Relaxed surfaces of HfPd6Ge (P4/mmm)

Miller indices refer to the conventional cell with roughly a = 3.9 Å, c = 7.8 Å. A slab's termination, or an adsorbate's site, needn't be the most stable one. Unless it was free, the lattice is the bulk crystal's, which may come from another functional.

A (112) slab with H added as an adsorbate (4 Ge, 1 H, 4 Hf and 24 Pd atoms), relaxed in RPBE with the first 16 atoms held:
33
Lattice="5.6758 0 0 0 9.8094 0 0 0 21.9642" pbc="T T F"
Pd 2.838 6.49 6.144
Pd 1.422 4.037 6.209
Pd 4.254 4.037 6.209
Pd 0 1.591 6.275
Hf 0 6.464 6.358
Pd 1.415 9.015 6.357
Pd 4.261 9.015 6.357
Ge 2.838 1.552 6.474
Hf 2.838 4.821 8.409
Ge 0 9.745 8.412
Pd 1.427 7.229 8.489
Pd 4.249 7.229 8.489
Pd 1.414 2.331 8.593
Pd 4.262 2.331 8.593
Pd 0 4.789 8.595
Pd 2.838 9.637 8.805
Pd 0 8.287 10.672
Pd 2.838 3.334 10.873
Pd 1.421 5.777 10.876
Pd 4.254 5.777 10.876
Pd 1.403 0.895 10.97
Pd 4.273 0.895 10.97
Hf 0 3.306 11.031
Ge 2.838 8.201 11.042
Ge 0 6.659 12.964
Hf 2.838 1.651 13.076
Pd 1.429 8.938 13.118
Pd 4.247 8.938 13.118
Pd 2.838 6.537 13.175
Pd 0 1.645 13.346
Pd 1.409 4.083 13.281
Pd 4.267 4.083 13.281
H 0 3.258 14.231

A (112) slab with H added as an adsorbate (4 Ge, 1 H, 4 Hf and 24 Pd atoms), relaxed in RPBE with the first 16 atoms held:
33
Lattice="5.6758 0 0 0 9.8094 0 0 0 21.9642" pbc="T T F"
Pd 2.838 6.49 6.144
Pd 1.422 4.037 6.209
Pd 4.254 4.037 6.209
Pd 0 1.591 6.275
Hf 0 6.464 6.358
Pd 1.415 9.015 6.357
Pd 4.261 9.015 6.357
Ge 2.838 1.552 6.474
Hf 2.838 4.821 8.409
Ge 0 9.745 8.412
Pd 1.427 7.229 8.489
Pd 4.249 7.229 8.489
Pd 1.414 2.331 8.593
Pd 4.262 2.331 8.593
Pd 0 4.789 8.595
Pd 2.838 9.637 8.805
Pd 0 8.272 10.703
Pd 2.838 3.324 10.872
Pd 1.431 5.784 10.868
Pd 4.245 5.784 10.868
Pd 1.41 0.878 10.972
Pd 4.266 0.878 10.972
Ge 2.838 8.177 11.015
Hf 0 3.294 11.053
Ge 0 6.522 12.964
Hf 2.838 1.664 13.097
Pd 1.425 8.917 13.139
Pd 4.251 8.917 13.139
Pd 2.838 6.534 13.228
Pd 0 1.632 13.305
Pd 1.418 4.081 13.253
Pd 4.258 4.081 13.253
H 2.838 8.214 14.103

A (112) slab with H added as an adsorbate (4 Ge, 1 H, 4 Hf and 24 Pd atoms), relaxed in RPBE with the first 16 atoms held:
33
Lattice="5.6758 0 0 0 9.8094 0 0 0 21.9642" pbc="T T F"
Pd 2.838 6.49 6.144
Pd 1.422 4.037 6.209
Pd 4.254 4.037 6.209
Pd 0 1.591 6.275
Hf 0 6.464 6.358
Pd 1.415 9.015 6.357
Pd 4.261 9.015 6.357
Ge 2.838 1.552 6.474
Hf 2.838 4.821 8.409
Ge 0 9.745 8.412
Pd 1.427 7.229 8.489
Pd 4.249 7.229 8.489
Pd 1.414 2.331 8.593
Pd 4.262 2.331 8.593
Pd 0 4.789 8.595
Pd 2.838 9.637 8.805
Pd 5.664 8.288 10.676
Pd 2.817 3.332 10.865
Pd 1.393 5.774 10.895
Pd 4.227 5.785 10.856
Pd 1.397 0.891 10.968
Pd 4.263 0.904 10.979
Hf 5.662 3.305 11.033
Ge 2.832 8.199 11.05
Ge 5.64 6.638 12.978
Hf 2.817 1.659 13.094
Pd 1.413 8.927 13.115
Pd 4.233 8.951 13.127
Pd 4.231 4.096 13.223
Pd 2.848 6.555 13.176
Pd 5.646 1.641 13.328
Pd 1.385 4.124 13.271
H 0.994 2.722 14.319

A (112) slab with S added as an adsorbate (4 Ge, 4 Hf, 24 Pd and 1 S atoms), relaxed in RPBE with the first 16 atoms held:
33
Lattice="5.6758 0 0 0 9.8094 0 0 0 21.9642" pbc="T T F"
Pd 2.838 6.49 6.144
Pd 1.422 4.037 6.209
Pd 4.254 4.037 6.209
Pd 0 1.591 6.275
Hf 0 6.464 6.358
Pd 1.415 9.015 6.357
Pd 4.261 9.015 6.357
Ge 2.838 1.552 6.474
Hf 2.838 4.821 8.409
Ge 0 9.745 8.412
Pd 1.427 7.229 8.489
Pd 4.249 7.229 8.489
Pd 1.414 2.331 8.593
Pd 4.262 2.331 8.593
Pd 0 4.789 8.595
Pd 2.838 9.637 8.805
Pd 0 8.265 10.726
Pd 2.838 3.331 10.847
Pd 1.428 5.78 10.862
Pd 4.248 5.78 10.862
Pd 1.418 0.875 10.967
Pd 4.257 0.875 10.967
Hf 0 3.28 11.041
Ge 2.838 8.201 11.025
Ge 0 6.517 12.944
Pd 1.389 8.853 13.117
Pd 4.287 8.853 13.117
Hf 2.838 1.653 13.207
Pd 1.41 4.084 13.245
Pd 4.266 4.084 13.245
Pd 2.838 6.481 13.198
Pd 0 1.629 13.282
S 2.838 9.644 14.881

A (112) slab with S added as an adsorbate (4 Ge, 4 Hf, 24 Pd and 1 S atoms), relaxed in RPBE with the first 16 atoms held:
33
Lattice="5.6758 0 0 0 9.8094 0 0 0 21.9642" pbc="T T F"
Pd 2.838 6.49 6.144
Pd 1.422 4.037 6.209
Pd 4.254 4.037 6.209
Pd 0 1.591 6.275
Hf 0 6.464 6.358
Pd 1.415 9.015 6.357
Pd 4.261 9.015 6.357
Ge 2.838 1.552 6.474
Hf 2.838 4.821 8.409
Ge 0 9.745 8.412
Pd 1.427 7.229 8.489
Pd 4.249 7.229 8.489
Pd 1.414 2.331 8.593
Pd 4.262 2.331 8.593
Pd 0 4.789 8.595
Pd 2.838 9.637 8.805
Pd 0.025 8.304 10.641
Pd 2.856 3.347 10.855
Pd 1.431 5.787 10.856
Pd 4.257 5.842 10.929
Pd 1.386 0.928 10.963
Pd 4.239 0.862 10.995
Hf 5.669 3.281 11.04
Ge 2.92 8.174 10.961
Ge 0.104 6.434 13.03
Pd 1.563 8.879 12.986
Pd 4.433 8.645 13.108
Hf 2.819 1.631 13.18
Pd 1.416 3.981 13.248
Pd 4.287 4.098 13.237
Pd 2.707 6.425 13.247
Pd 0.043 1.497 13.389
S 4.059 0.388 14.895

A (112) slab (4 Ge, 4 Hf and 24 Pd atoms), relaxed in RPBE with the first 16 atoms held:
32
Lattice="5.6758 0 0 0 9.8094 0 0 0 21.9642" pbc="T T F"
Pd 2.838 6.49 6.144
Pd 1.422 4.037 6.209
Pd 4.254 4.037 6.209
Pd 0 1.591 6.275
Hf 0 6.464 6.358
Pd 1.415 9.015 6.357
Pd 4.261 9.015 6.357
Ge 2.838 1.552 6.474
Hf 2.838 4.821 8.409
Ge 0 9.745 8.412
Pd 1.427 7.229 8.489
Pd 4.249 7.229 8.489
Pd 1.414 2.331 8.593
Pd 4.262 2.331 8.593
Pd 0 4.789 8.595
Pd 2.838 9.637 8.805
Pd 0 8.296 10.656
Pd 2.838 3.337 10.869
Pd 1.423 5.793 10.872
Pd 4.253 5.793 10.872
Pd 1.41 0.896 10.976
Pd 4.266 0.896 10.976
Ge 2.838 8.204 11.048
Hf 0 3.307 11.055
Ge 0 6.561 13.002
Hf 2.838 1.656 13.106
Pd 1.421 8.912 13.103
Pd 4.254 8.912 13.103
Pd 2.838 6.531 13.186
Pd 0 1.628 13.323
Pd 1.416 4.081 13.257
Pd 4.26 4.081 13.257
